Relaxed surfaces of AuSbP2 (I-42d)

Miller indices refer to the conventional cell with roughly a = 5.7 Å, c = 11.5 Å. A slab's termination, or an adsorbate's site, needn't be the most stable one. Unless it was free, the lattice is the bulk crystal's, which may come from another functional.

A (001) slab (4 Au, 8 P and 4 Sb atoms), relaxed in RPBE with the first 8 atoms held:
16
Lattice="5.8606 0 0 0 5.8606 0 0 0 24.5403" pbc="T T F"
Sb 0 0 10.072
Au 2.93 2.93 10.072
P 1.592 1.465 11.537
P 4.268 4.395 11.537
Au 2.93 0 13.003
Sb 0 2.93 13.003
P 4.395 1.338 14.469
P 1.465 4.523 14.469
Sb 2.93 0 6.904
Au 0 2.93 7.937
P 4.191 1.403 8.558
P 1.669 4.457 8.558
Au 0 0 15.925
Sb 2.93 2.93 16.019
P 0.584 2.067 17.334
P 5.277 3.794 17.334

A (001) slab (4 Au, 8 P and 4 Sb atoms), relaxed in RPBE with the first 8 atoms held:
16
Lattice="5.8606 0 0 0 5.8606 0 0 0 24.5403" pbc="T T F"
Sb 2.93 0 5.654
Au 0 2.93 6.687
P 4.191 1.403 7.308
P 1.669 4.457 7.308
Sb 0 0 8.822
Au 2.93 2.93 8.822
P 1.592 1.465 10.287
P 4.268 4.395 10.287
Au 2.93 0 11.723
Sb 0 2.93 11.786
P 4.313 1.355 13.224
P 1.547 4.506 13.224
Au 0 0 14.587
Sb 2.93 2.93 14.824
P 0.552 2.049 16.044
P 5.308 3.812 16.044

A (001) slab (4 Au, 8 P and 4 Sb atoms), relaxed in RPBE with the first 8 atoms held:
16
Lattice="5.8606 0 0 0 5.8606 0 0 0 24.5403" pbc="T T F"
P 0.584 2.067 5.956
P 5.277 3.794 5.956
Sb 2.93 2.93 7.271
Au 0 0 7.365
P 4.395 1.338 8.822
P 1.465 4.523 8.822
Au 2.93 0 10.287
Sb 0 2.93 10.287
P 1.585 1.469 11.751
P 4.275 4.392 11.751
Sb 0 0 13.246
Au 2.93 2.93 13.168
P 4.178 1.415 14.732
P 1.683 4.446 14.732
Au 0 2.93 15.351
Sb 2.93 0 16.387

A (001) slab with CO2H added as an adsorbate (8 Au, 1 C, 1 H, 2 O, 16 P and 8 Sb atoms), relaxed in RPBE with the first 16 atoms held:
36
Lattice="5.8606 5.8606 0 -5.8606 5.8606 0 0 0 24.5403" pbc="T T F"
Sb -2.93 5.861 5.654
Sb 2.93 5.861 5.654
Au 0 2.93 6.687
Au 0 8.791 6.687
P -4.191 4.457 7.308
P 1.669 4.457 7.308
P -1.669 7.264 7.308
P 4.191 7.264 7.308
Sb 0 0 8.822
Au -2.93 2.93 8.822
Au 2.93 2.93 8.822
Sb 0 5.861 8.822
P -1.592 4.395 10.287
P 4.268 4.395 10.287
P -4.268 7.326 10.287
P 1.592 7.326 10.287
Au -2.963 5.841 11.697
Au 2.92 5.849 11.719
Sb -0.006 8.801 11.738
Sb -0.002 2.92 11.852
P -1.435 7.118 13.12
P -4.439 4.574 13.164
P 1.697 4.361 13.304
P 4.21 7.284 13.286
Au 0.462 6.104 14.335
Au 5.564 5.777 14.603
Sb -2.915 8.408 14.789
Sb -2.97 3.21 14.856
P -0.689 9.46 15.782
P 0.859 7.865 15.96
P 0.02 1.368 16.661
P -1.185 2.773 17.289
C -1.318 9.644 17.584
O 3.494 4.352 17.798
H 0.223 8.669 18.151
O -0.533 9.154 18.567

A (001) slab with CO2H added as an adsorbate (8 Au, 1 C, 1 H, 2 O, 16 P and 8 Sb atoms), relaxed in RPBE with the first 16 atoms held:
36
Lattice="5.8606 5.8606 0 -5.8606 5.8606 0 0 0 24.5403" pbc="T T F"
P 0.584 2.067 5.956
P -0.584 3.794 5.956
P 0.584 7.927 5.956
P -0.584 9.655 5.956
Sb -2.93 2.93 7.271
Sb 2.93 2.93 7.271
Au 0 0 7.365
Au 0 5.861 7.365
P -4.395 4.523 8.822
P 1.465 4.523 8.822
P -1.465 7.199 8.822
P 4.395 7.199 8.822
Sb 0 2.93 10.287
Au -2.93 5.861 10.287
Au 2.93 5.861 10.287
Sb 0 8.791 10.287
P 1.505 7.274 11.643
P -1.676 4.275 11.705
P 4.19 4.379 11.836
P -4.21 7.386 11.789
Sb -0.338 6.1 13.064
Sb -0.043 0.146 13.235
Au 2.984 8.515 13.18
Au 2.825 3.014 13.432
P 1.387 4.792 14.442
P -4.289 4.461 14.532
P -1.231 1.849 14.882
Au -0.138 8.87 15.354
Sb 2.268 6.964 15.516
Au -0.72 4.198 15.597
P -2.277 7.876 15.66
Sb -2.92 5.479 16.51
C 2.791 2.857 17.153
O 3.33 4.094 17.421
O 1.893 2.383 17.829
H 2.851 4.42 18.212

A (001) slab with CO2H added as an adsorbate (8 Au, 1 C, 1 H, 2 O, 16 P and 8 Sb atoms), relaxed in RPBE with the first 16 atoms held:
36
Lattice="5.8606 5.8606 0 -5.8606 5.8606 0 0 0 24.5403" pbc="T T F"
P 0.584 2.067 5.956
P -0.584 3.794 5.956
P 0.584 7.927 5.956
P -0.584 9.655 5.956
Sb -2.93 2.93 7.271
Sb 2.93 2.93 7.271
Au 0 0 7.365
Au 0 5.861 7.365
P -4.395 4.523 8.822
P 1.465 4.523 8.822
P -1.465 7.199 8.822
P 4.395 7.199 8.822
Sb 0 2.93 10.287
Au -2.93 5.861 10.287
Au 2.93 5.861 10.287
Sb 0 8.791 10.287
P -1.623 4.376 11.695
P 1.622 7.352 11.714
P 4.271 4.385 11.784
P -4.256 7.337 11.796
Au -3.062 3.096 13.145
Sb 0.037 5.811 13.133
Sb 5.828 5.861 13.312
Au -2.879 8.776 13.297
P 4.059 7.308 14.634
P 1.616 4.435 14.714
P -1.462 7.248 14.656
P 1.461 10.183 14.816
Au -0.189 3.037 15.278
Au 0.63 8.049 15.624
Sb -2.415 5.316 16.126
Sb 2.526 6.176 16.369
O -3.641 6.686 17.28
C -2.916 7.069 18.313
O -1.745 6.741 18.518
H -3.473 7.735 19.005

A (001) slab (8 Au, 16 P and 8 Sb atoms), relaxed in RPBE with the first 16 atoms held:
32
Lattice="5.8606 5.8606 0 -5.8606 5.8606 0 0 0 24.5403" pbc="T T F"
P 0.584 2.067 5.956
P -0.584 3.794 5.956
P 0.584 7.927 5.956
P -0.584 9.655 5.956
Sb -2.93 2.93 7.271
Sb 2.93 2.93 7.271
Au 0 0 7.365
Au 0 5.861 7.365
P -4.395 4.523 8.822
P 1.465 4.523 8.822
P -1.465 7.199 8.822
P 4.395 7.199 8.822
Sb 0 2.93 10.287
Au -2.93 5.861 10.287
Au 2.93 5.861 10.287
Sb 0 8.791 10.287
P -1.553 4.425 11.695
P 4.204 4.309 11.751
P -4.3 7.281 11.765
P 1.713 7.457 11.762
Sb 0.11 5.869 13.133
Au -3.073 3.293 13.241
Sb -0.083 11.595 13.25
Au -2.926 8.702 13.266
P -1.575 7.099 14.638
P 4.073 7.164 14.595
P 1.624 4.365 14.695
P 1.134 9.951 14.929
Au -0.185 2.945 15.214
Sb -2.401 4.849 15.642
Au 0.559 7.711 15.765
Sb 2.618 6.017 16.399

A (001) slab (8 Au, 16 P and 8 Sb atoms), relaxed in RPBE with the first 16 atoms held:
32
Lattice="5.8606 5.8606 0 -5.8606 5.8606 0 0 0 24.5403" pbc="T T F"
Sb -2.93 5.861 5.654
Sb 2.93 5.861 5.654
Au 0 2.93 6.687
Au 0 8.791 6.687
P -4.191 4.457 7.308
P 1.669 4.457 7.308
P -1.669 7.264 7.308
P 4.191 7.264 7.308
Sb 0 0 8.822
Au -2.93 2.93 8.822
Au 2.93 2.93 8.822
Sb 0 5.861 8.822
P -1.592 4.395 10.287
P 4.268 4.395 10.287
P -4.268 7.326 10.287
P 1.592 7.326 10.287
Au -2.959 5.842 11.713
Au 2.95 5.872 11.716
Sb 0.001 8.805 11.744
Sb 0.018 2.933 11.869
P -1.48 7.153 13.132
P -4.396 4.553 13.182
P 1.787 4.336 13.32
P 4.213 7.304 13.305
Au 0.365 6.013 14.182
Au 5.633 5.767 14.507
Sb -2.962 3.16 14.907
Sb -2.779 8.499 14.914
P 0.727 7.842 15.771
P -0.581 9.572 15.88
P 0.041 1.282 16.73
P -1.277 2.549 17.413
